Relaxed surfaces of MgHg2 (P4/nmm)

Miller indices refer to the conventional cell with roughly a = 4.2 Å, c = 7.5 Å. A slab's termination, or an adsorbate's site, needn't be the most stable one. Unless it was free, the lattice is the bulk crystal's, which may come from another functional.

A (102) slab (20 Hg and 10 Mg atoms), relaxed in r2SCAN with the first 10 atoms held:
30
Lattice="4.3221 0 0 0 11.3249 0 0 0 27.4373" pbc="T T F"
Hg 1.081 10.279 11.624
Mg 1.081 2.019 11.9
Mg 3.242 5.564 12.745
Hg 3.242 8.629 13.021
Hg 3.242 0.486 13.434
Hg 1.081 3.798 14.003
Hg 1.081 6.98 14.417
Mg 1.081 10.044 14.693
Mg 3.242 2.265 15.537
Hg 3.242 5.33 15.813
Hg 1.081 1.485 7.329
Mg 3.242 10.902 7.56
Hg 3.242 3.439 7.724
Hg 1.081 8.969 8.031
Hg 3.242 6.63 8.203
Mg 1.081 4.808 9.307
Mg 3.242 8.929 10.096
Hg 3.242 0.623 10.154
Hg 3.242 3.514 10.796
Hg 1.081 6.99 11.106
Hg 3.242 8.619 16.332
Hg 1.081 0.77 16.641
Hg 1.081 3.661 17.284
Mg 1.081 6.68 17.341
Mg 3.242 10.801 18.13
Hg 1.081 8.979 19.234
Hg 3.242 6.64 19.406
Hg 1.081 0.845 19.713
Mg 1.081 4.707 19.877
Hg 3.242 2.799 20.108
